Relaxed crystal structures

Cu3TaTe3S (R3m), relaxed in r2SCAN:
{"group": "R3m", "cell": {"a": 8.18, "c": 10.383}, "sites": [["Cu", "9b", 0.1611, 0.8389, 0], ["Ta", "3a", 0, 0, 0.1698], ["Te", "9b", 0.1762, 0.8238, 0.2526], ["S", "3a", 0, 0, 0.9478]]}
